Relaxed crystal structures

NbB (R-3m), relaxed in r2SCAN:
{"group": "R-3m", "cell": {"a": 3.103, "c": 17.079}, "sites": [["Nb", "6c", 0, 0, 0.0939], ["B", "6c", 0, 0, 0.3351]]}

NbB (Fmmm), no spin, relaxed in r2SCAN:
{"group": "Fmmm", "cell": {"a": 3.144, "b": 5.283, "c": 11.337}, "sites": [["Nb", "8i", 0, 0, 0.1433], ["B", "8h", 0, 0.3356, 0]]}

Tb2Rh9B6 (P6/mmm), relaxed in r2SCAN:
{"group": "P6/mmm", "cell": {"a": 5.568, "c": 8.521}, "sites": [["Tb", "2e", 0, 0, 0.2063], ["Rh", "3f", 0.5, 0, 0], ["Rh", "6i", 0.5, 0, 0.336], ["B", "2d", "1/3", "2/3", 0.5], ["B", "4h", "1/3", "2/3", 0.1675]]}

TbRh3B2 (P6/mmm), no spin, relaxed in r2SCAN:
{"group": "P6/mmm", "cell": {"a": 5.394, "c": 3.114}, "sites": [["Tb", "1a", 0, 0, 0], ["Rh", "3g", 0.5, 0, 0.5], ["B", "2c", "1/3", "2/3", 0]]}
